Relaxed surfaces of Cu2CdSnTeSe3 (Cm)

Miller indices refer to the conventional cell with roughly a = 8.5 Å, b = 8.5 Å, c = 7.2 Å, beta = 125.3°. A slab's termination, or an adsorbate's site, needn't be the most stable one. Unless it was free, the lattice is the bulk crystal's, which may come from another functional.

A (010) slab with CdSe3Sn3Te beyond the crystal's formula (6 Cd, 10 Cu, 18 Se, 8 Sn and 6 Te atoms), relaxed in r2SCAN+rVV10:
48
Lattice="8.3851 0 0 0.1023 11.6352 0 0 0 31.1103" pbc="T T F"
Sn 0.278 8.447 8.683
Se 2.278 10.16 9.108
Se 6.549 10.186 9.356
Cu 0.282 11.073 9.847
Sn 2.381 3.386 10.966
Se 4.066 1.332 11.202
Te 4.402 7.024 11.259
Te 0.227 1.465 11.359
Se 0.186 7.364 11.418
Sn 6.447 8.834 11.521
Cd 2.401 8.987 11.467
Cd 6.163 2.569 11.891
Cu 4.242 0.213 13.295
Se 2.219 4.577 13.384
Cu 0.177 5.81 13.362
Cu 0.067 0.112 13.532
Se 6.393 4.688 13.479
Cu 4.228 5.893 13.532
Se 6.424 10.538 13.455
Se 2.287 10.554 13.577
Se 0.077 1.421 15.555
Te 4.362 1.421 15.555
Cd 2.134 3.118 15.555
Sn 6.518 3.15 15.555
Te 0.135 7.177 15.555
Se 4.3 7.212 15.555
Sn 2.321 8.883 15.555
Cd 6.333 8.927 15.555
Se 2.287 10.554 17.533
Cu 0.067 0.112 17.578
Se 6.393 4.688 17.631
Cu 4.228 5.893 17.578
Se 2.219 4.577 17.726
Cu 0.177 5.81 17.748
Se 6.424 10.538 17.655
Cu 4.242 0.213 17.815
Cd 6.163 2.569 19.219
Sn 6.447 8.834 19.589
Cd 2.401 8.987 19.644
Se 0.186 7.364 19.692
Te 0.227 1.465 19.752
Se 4.066 1.332 19.908
Te 4.402 7.024 19.851
Sn 2.381 3.386 20.144
Cu 0.282 11.073 21.263
Se 6.549 10.186 21.755
Se 2.278 10.16 22.002
Sn 0.278 8.447 22.427

A (010) slab with CdSe3Sn3Te beyond the crystal's formula (6 Cd, 10 Cu, 18 Se, 8 Sn and 6 Te atoms), relaxed in r2SCAN+rVV10:
48
Lattice="8.3851 0 0 0.1023 11.6352 0 0 0 26.9278" pbc="T T F"
Sn 2.217 8.825 6.839
Se 4.061 6.945 6.963
Te 8.436 6.892 7.024
Sn 8.364 3.99 7.721
Cd 6.107 8.057 8.041
Se 2.352 10.378 8.993
Cu 4.192 5.985 9.122
Se 6.255 4.651 9.295
Se 6.322 10.286 9.398
Se 2.054 4.715 9.488
Cu 8.291 6.01 9.546
Cu 0.189 10.851 9.584
Te 8.306 1.265 11.223
Cd 2.036 9.018 11.195
Se 4.037 1.353 11.28
Cd 6.081 2.994 11.334
Sn 2.092 2.982 11.421
Te 4.157 7.156 11.391
Se 8.372 7.311 11.524
Sn 6.324 8.887 11.547
Cu 4.053 0.174 13.366
Cu 8.326 5.773 13.384
Se 2.059 10.549 13.418
Se 2.035 4.573 13.462
Se 6.227 4.573 13.466
Cu 4.134 5.773 13.544
Se 6.251 10.549 13.509
Cu 8.246 0.174 13.561
Se 4.18 7.311 15.404
Sn 2.131 8.887 15.381
Sn 6.285 2.982 15.507
Te 8.349 7.156 15.536
Se 8.229 1.353 15.648
Cd 1.888 2.994 15.593
Te 4.114 1.265 15.705
Cd 6.229 9.018 15.733
Cu 4.382 10.851 17.344
Se 6.246 4.715 17.44
Cu 4.099 6.01 17.381
Se 2.13 10.286 17.529
Se 2.062 4.651 17.633
Cu 8.384 5.985 17.806
Se 6.544 10.378 17.935
Cd 1.914 8.057 18.886
Sn 4.171 3.99 19.207
Te 4.243 6.892 19.903
Se 8.254 6.945 19.965
Sn 6.41 8.825 20.088

A (010) slab with Sn2 beyond the crystal's formula (6 Cd, 12 Cu, 18 Se, 8 Sn and 6 Te atoms), relaxed in r2SCAN+rVV10:
50
Lattice="8.3851 0 0 0.1023 11.6352 0 0 0 26.9278" pbc="T T F"
Sn 2.264 8.935 6.632
Se 4.01 6.969 6.848
Te 0.08 7.007 6.98
Sn 8.395 4.078 7.59
Cd 6.065 7.972 7.985
Cu 4.141 6.046 9.021
Se 2.213 10.315 9.003
Se 6.244 4.658 9.143
Se 2.063 4.737 9.435
Se 6.289 10.24 9.373
Cu 8.284 6.03 9.457
Cu 0.105 11.047 9.645
Cu 4.179 11.268 9.851
Cd 2.058 8.932 11.235
Te 8.314 1.299 11.321
Se 4.165 1.432 11.342
Cd 6.219 3.161 11.254
Sn 2.103 3.009 11.352
Te 4.188 7.099 11.352
Se 8.376 7.263 11.486
Sn 6.334 8.827 11.578
Cu 4.094 0.091 13.332
Se 2.034 4.568 13.425
Cu 8.318 5.765 13.384
Se 2.098 10.512 13.41
Se 6.227 4.568 13.503
Cu 4.126 5.765 13.543
Se 6.29 10.512 13.518
Cu 8.286 0.091 13.596
Se 4.183 7.263 15.442
Sn 2.141 8.827 15.35
Te 4.122 1.299 15.607
Se 8.357 1.432 15.586
Sn 6.296 3.009 15.575
Te 8.381 7.099 15.576
Cd 2.026 3.161 15.674
Cd 6.251 8.932 15.692
Cu 8.372 11.268 17.076
Cu 4.298 11.047 17.282
Se 6.255 4.737 17.492
Cu 4.091 6.03 17.471
Se 2.096 10.24 17.555
Se 2.052 4.658 17.785
Cu 8.333 6.046 17.907
Se 6.406 10.315 17.925
Cd 1.873 7.972 18.943
Sn 4.202 4.078 19.338
Te 4.272 7.007 19.948
Se 8.203 6.969 20.08
Sn 6.456 8.935 20.295

A (010) slab (6 Cd, 12 Cu, 18 Se, 6 Sn and 6 Te atoms), relaxed in r2SCAN+rVV10:
48
Lattice="8.3851 0 0 0.1023 11.6352 0 0 0 27.1452" pbc="T T F"
Se 2.242 10.532 7.238
Se 6.373 10.386 7.444
Cu 0.137 11.153 7.836
Cu 4.278 11.279 7.973
Sn 2.267 3.457 8.953
Te 4.283 7.037 9.239
Se 0.063 7.214 9.314
Cd 2.138 8.887 9.288
Te 0.213 1.434 9.449
Sn 6.425 8.76 9.429
Se 4.033 1.446 9.468
Cd 6.226 2.657 9.91
Cu 0.101 5.911 11.306
Cu 4.173 0.014 11.4
Se 2.108 4.565 11.393
Se 6.381 10.425 11.444
Se 6.317 4.712 11.526
Cu 4.131 5.893 11.513
Se 2.194 10.413 11.548
Cu 0.002 0.029 11.594
Te 4.247 1.351 13.573
Se 8.37 1.388 13.573
Cd 2.045 3.091 13.573
Sn 6.403 3.11 13.573
Te 0.063 7.111 13.573
Se 4.213 7.163 13.573
Sn 2.228 8.818 13.573
Cd 6.265 8.867 13.573
Cu 0.002 0.029 15.551
Se 6.317 4.712 15.619
Cu 4.131 5.893 15.632
Se 2.194 10.413 15.597
Cu 4.173 0.014 15.745
Se 6.381 10.425 15.701
Se 2.108 4.565 15.752
Cu 0.101 5.911 15.84
Cd 6.226 2.657 17.236
Te 0.213 1.434 17.696
Se 4.033 1.446 17.677
Sn 6.425 8.76 17.716
Se 0.063 7.214 17.831
Te 4.283 7.037 17.906
Cd 2.138 8.887 17.857
Sn 2.267 3.457 18.192
Cu 4.278 11.279 19.172
Cu 0.137 11.153 19.31
Se 6.373 10.386 19.702
Se 2.242 10.532 19.907

A (010) slab with Cu2Se2 beyond the crystal's formula (3 Cd, 8 Cu, 11 Se, 3 Sn and 3 Te atoms), relaxed in r2SCAN+rVV10:
28
Lattice="7.1411 0 0 -2.2783 6.831 0 0 0 27.1452" pbc="T T F"
Se 2.094 1.144 7.051
Se 4.668 4.364 7.36
Cu -1.871 6.592 7.744
Cu 2.669 3.212 7.899
Cd 3.214 0.176 9.158
Sn 5.955 3.527 9.383
Se 1.273 4.331 9.434
Te 5.985 0.756 9.453
Cu 2.394 3.438 11.36
Se 4.627 4.395 11.449
Se 2.171 1.021 11.525
Cu 4.841 6.816 11.599
Sn 3.5 0.144 13.573
Se 6.02 0.774 13.573
Cd 5.854 3.423 13.573
Te 1.393 4.215 13.573
Cu 4.841 6.816 15.546
Se 2.171 1.021 15.62
Se 4.627 4.395 15.696
Cu 2.394 3.438 15.785
Te 5.985 0.756 17.692
Se 1.273 4.331 17.711
Sn 5.955 3.527 17.762
Cd 3.214 0.176 17.987
Cu 2.669 3.212 19.246
Cu -1.871 6.592 19.401
Se 4.668 4.364 19.785
Se 2.094 1.144 20.094

A (010) slab with CdSeSnTe beyond the crystal's formula (4 Cd, 6 Cu, 10 Se, 4 Sn and 4 Te atoms), relaxed in r2SCAN+rVV10:
28
Lattice="7.1411 0 0 -2.2783 6.831 0 0 0 26.9278" pbc="T T F"
Sn 3.417 0.27 6.887
Te 1.553 4.268 7.016
Se 6.009 0.673 7.172
Cd -0.824 3.15 7.756
Cu 7.129 0.014 9.17
Se 2.188 0.998 9.184
Cu 2.356 3.404 9.295
Se 4.606 4.414 9.363
Cd 3.38 0.036 11.297
Se 1.287 4.217 11.33
Te 6.068 0.797 11.396
Sn 5.92 3.56 11.433
Cu 2.383 3.436 13.32
Se 2.153 1.023 13.461
Se 4.584 4.438 13.467
Cu 7.093 0.021 13.607
Sn 3.489 0.145 15.494
Te 1.358 4.212 15.532
Se 5.996 0.801 15.598
Cd 5.811 3.451 15.631
Se 2.174 0.999 17.565
Cu 4.787 6.82 17.633
Se 4.619 4.414 17.744
Cu 2.419 3.429 17.757
Cd 1.607 6.565 19.172
Se 1.3 4.089 19.756
Te 6.262 0.852 19.911
Sn 5.849 3.685 20.041

A (010) slab with Cd2Se4Sn2Te2 beyond the crystal's formula (6 Cd, 8 Cu, 16 Se, 6 Sn and 6 Te atoms), relaxed in r2SCAN+rVV10:
42
Lattice="8.3851 0 0 0.1023 11.6352 0 0 0 26.8112" pbc="T T F"
Se 6.659 10.675 7.454
Te 8.188 0.796 8.741
Se 4.007 1.336 9.02
Te 4.436 7.159 8.979
Se 8.388 7.239 9.138
Sn 6.496 8.98 9.3
Cd 2.168 8.491 9.732
Cd 6.197 2.419 9.848
Sn 1.895 2.5 9.888
Cu 4.126 0.195 11.132
Cu 0.157 5.919 11.134
Se 2.288 4.729 11.194
Cu 8.26 0.176 11.284
Se 6.447 4.617 11.29
Cu 4.388 5.982 11.268
Se 2.145 10.517 11.389
Se 6.288 10.491 11.385
Te 4.206 1.438 13.406
Se 0.026 1.466 13.406
Sn 6.409 3.128 13.406
Cd 2.051 3.311 13.406
Te 0.123 7.137 13.406
Se 4.233 7.163 13.406
Cd 6.291 8.813 13.406
Sn 2.268 8.893 13.406
Se 2.145 10.517 15.422
Se 6.288 10.491 15.427
Cu 8.26 0.176 15.527
Se 6.447 4.617 15.522
Cu 4.388 5.982 15.543
Se 2.288 4.729 15.617
Cu 4.126 0.195 15.679
Cu 0.157 5.919 15.678
Sn 1.895 2.5 16.923
Cd 6.197 2.419 16.963
Cd 2.168 8.491 17.079
Sn 6.496 8.98 17.511
Se 8.388 7.239 17.673
Se 4.007 1.336 17.792
Te 4.436 7.159 17.832
Te 8.188 0.796 18.07
Se 6.659 10.675 19.357

A (010) slab with CdCu2SeSnTe beyond the crystal's formula (6 Cd, 12 Cu, 16 Se, 6 Sn and 6 Te atoms), relaxed in r2SCAN+rVV10:
46
Lattice="8.3851 0 0 0.1023 11.6352 0 0 0 27.1452" pbc="T T F"
Se 6.255 10.045 7.11
Cu 7.635 11.628 7.937
Cu 4.991 0.052 8.154
Sn 2.281 3.651 8.977
Te 4.319 6.926 9.155
Se 8.362 7.071 9.205
Te 0.329 1.493 9.414
Sn 6.407 8.736 9.359
Se 4.037 1.596 9.489
Cd 6.321 2.679 9.943
Cd 2.096 8.308 9.992
Cu 4.216 0.021 11.333
Cu 0.102 5.912 11.302
Se 6.385 10.402 11.362
Cu 8.354 0.027 11.541
Se 2.118 4.569 11.458
Cu 4.152 5.9 11.505
Se 2.202 10.44 11.496
Se 6.33 4.721 11.573
Te 4.278 1.282 13.573
Se 8.34 1.327 13.573
Cd 2.044 2.986 13.573
Sn 6.402 3.077 13.573
Te 0.102 7.168 13.573
Se 4.234 7.207 13.573
Sn 2.265 8.877 13.573
Cd 6.291 8.896 13.573
Cu 8.354 0.027 15.604
Se 6.33 4.721 15.572
Cu 4.152 5.9 15.64
Se 2.202 10.44 15.649
Se 2.118 4.569 15.687
Cu 4.216 0.021 15.812
Cu 0.102 5.912 15.843
Se 6.385 10.402 15.783
Cd 6.321 2.679 17.202
Cd 2.096 8.308 17.153
Te 0.329 1.493 17.731
Se 4.037 1.596 17.656
Sn 6.407 8.736 17.786
Se 8.362 7.071 17.941
Te 4.319 6.926 17.99
Sn 2.281 3.651 18.168
Cu 4.991 0.052 18.991
Cu 7.635 11.628 19.209
Se 6.255 10.045 20.035

A (010) slab with Cu4Se6Sn4Te2 beyond the crystal's formula (4 Cd, 12 Cu, 18 Se, 8 Sn and 6 Te atoms), relaxed in r2SCAN+rVV10:
48
Lattice="8.3851 0 0 0.1023 11.6352 0 0 0 26.9278" pbc="T T F"
Se 0.299 1.299 6.684
Te 4.115 1.497 7.382
Sn 4.22 10.146 7.528
Sn 6.73 2.132 7.899
Cu 0.219 0.568 8.922
Se 6.431 4.488 9.083
Se 2.034 10.499 9.171
Se 2.044 4.292 9.251
Se 6.224 10.534 9.456
Cu 4.227 5.043 9.649
Cu 3.956 0.155 9.661
Cu 0.075 5.403 9.917
Te 4.1 7.041 11.209
Cd 1.983 8.909 11.221
Te 8.193 1.273 11.319
Sn 6.234 8.784 11.332
Sn 1.991 3.004 11.433
Cd 6.071 3.153 11.412
Se 8.305 7.22 11.388
Se 4.032 1.444 11.647
Se 1.932 4.696 13.399
Cu 8.217 5.913 13.406
Se 6.197 10.304 13.439
Se 6.124 4.696 13.529
Cu 4.025 5.913 13.522
Se 2.005 10.304 13.489
Cu 4.095 11.484 13.462
Cu 8.288 11.484 13.466
Se 8.225 1.444 15.281
Sn 6.183 3.004 15.495
Cd 1.878 3.153 15.516
Se 4.112 7.22 15.54
Te 4.001 1.273 15.609
Sn 2.042 8.784 15.595
Te 8.292 7.041 15.719
Cd 6.176 8.909 15.707
Cu 4.268 5.403 17.01
Cu 8.149 0.155 17.267
Cu 8.42 5.043 17.279
Se 2.031 10.534 17.472
Se 6.237 4.292 17.677
Se 2.238 4.488 17.845
Se 6.226 10.499 17.757
Cu 4.412 0.568 18.006
Sn 2.537 2.132 19.029
Sn 8.412 10.146 19.399
Te 8.307 1.497 19.546
Se 4.492 1.299 20.244

A (010) slab with Te2 beyond the crystal's formula (6 Cd, 12 Cu, 18 Se, 6 Sn and 8 Te atoms), relaxed in r2SCAN+rVV10:
50
Lattice="8.3851 0 0 0.1023 11.6352 0 0 0 31.1103" pbc="T T F"
Te 7.288 6.256 8.456
Se 5.768 4.328 9.002
Se 2.034 4.231 9.2
Cu 3.864 5.441 9.846
Cu 0.814 5.924 10.103
Sn 6.614 9.272 10.882
Te 8.383 1.253 11.221
Se 4.235 1.365 11.257
Sn 2.2 2.884 11.414
Cd 6.263 3.099 11.379
Te 4.532 7.3 11.36
Se 0.133 7.465 11.659
Cd 2.351 8.754 11.955
Cu 4.354 0.148 13.297
Se 2.257 4.598 13.384
Cu 0.187 5.817 13.39
Se 6.407 10.377 13.358
Cu 8.269 0.135 13.506
Se 6.412 4.706 13.511
Cu 4.307 5.933 13.541
Se 2.227 10.723 13.599
Se 0.015 1.432 15.555
Te 4.337 1.379 15.555
Cd 2.109 3.065 15.555
Sn 6.457 3.111 15.555
Te 0.18 7.202 15.555
Se 4.238 7.249 15.555
Cd 6.324 8.927 15.555
Sn 2.308 9.011 15.555
Se 2.227 10.723 17.512
Cu 8.269 0.135 17.604
Se 6.412 4.706 17.599
Cu 4.307 5.933 17.569
Se 2.257 4.598 17.726
Cu 0.187 5.817 17.72
Cu 4.354 0.148 17.814
Se 6.407 10.377 17.752
Cd 2.351 8.754 19.155
Se 0.133 7.465 19.451
Sn 2.2 2.884 19.696
Cd 6.263 3.099 19.732
Te 4.532 7.3 19.751
Te 8.383 1.253 19.889
Se 4.235 1.365 19.853
Sn 6.614 9.272 20.228
Cu 0.814 5.924 21.007
Cu 3.864 5.441 21.264
Se 2.034 4.231 21.91
Se 5.768 4.328 22.108
Te 7.288 6.256 22.654

A (010) slab with Cd2Se2Sn2 beyond the crystal's formula (8 Cd, 12 Cu, 20 Se, 8 Sn and 6 Te atoms), relaxed in r2SCAN+rVV10:
54
Lattice="8.3851 0 0 0.1023 11.6352 0 0 0 26.9278" pbc="T T F"
Sn 6.446 3.234 6.737
Se 8.241 1.284 6.905
Te 4.371 1.1 7.067
Se 3.861 7.365 7.121
Cd 2.002 2.293 7.815
Cd 4.294 9.831 7.947
Sn 1.41 7.601 7.991
Cu 0.027 0.18 8.986
Cu 4.372 5.997 9.032
Se 6.471 4.69 9.057
Se 1.861 10.036 9.054
Se 2.329 4.505 9.288
Se 6.6 10.291 9.274
Cu 4.944 0.461 9.451
Cu 0.234 5.715 9.469
Cd 6.453 3.181 11.187
Te 0.188 1.316 11.276
Sn 2.351 3.027 11.44
Te 4.392 7.125 11.359
Se 0.208 7.17 11.4
Sn 6.574 8.81 11.376
Cd 2.256 8.942 11.425
Se 4.406 1.447 11.485
Cu 4.361 0.023 13.443
Cu 0.171 5.805 13.376
Se 6.556 10.472 13.378
Cu 0.169 0.023 13.485
Se 2.267 4.617 13.461
Se 6.46 4.617 13.467
Cu 4.364 5.805 13.552
Se 2.364 10.472 13.55
Se 0.214 1.447 15.442
Sn 6.544 3.027 15.488
Se 4.401 7.17 15.528
Cd 6.448 8.942 15.503
Te 0.199 7.125 15.569
Sn 2.382 8.81 15.552
Te 4.38 1.316 15.652
Cd 2.26 3.181 15.74
Cu 0.751 0.461 17.477
Cu 4.427 5.715 17.459
Se 6.522 4.505 17.64
Se 2.407 10.291 17.654
Cu 4.22 0.18 17.942
Se 2.278 4.69 17.871
Cu 0.179 5.997 17.895
Se 6.053 10.036 17.874
Sn 5.603 7.601 18.937
Cd 0.101 9.831 18.98
Cd 6.194 2.293 19.113
Se 8.053 7.365 19.807
Te 0.178 1.1 19.861
Se 4.049 1.284 20.022
Sn 2.253 3.234 20.191
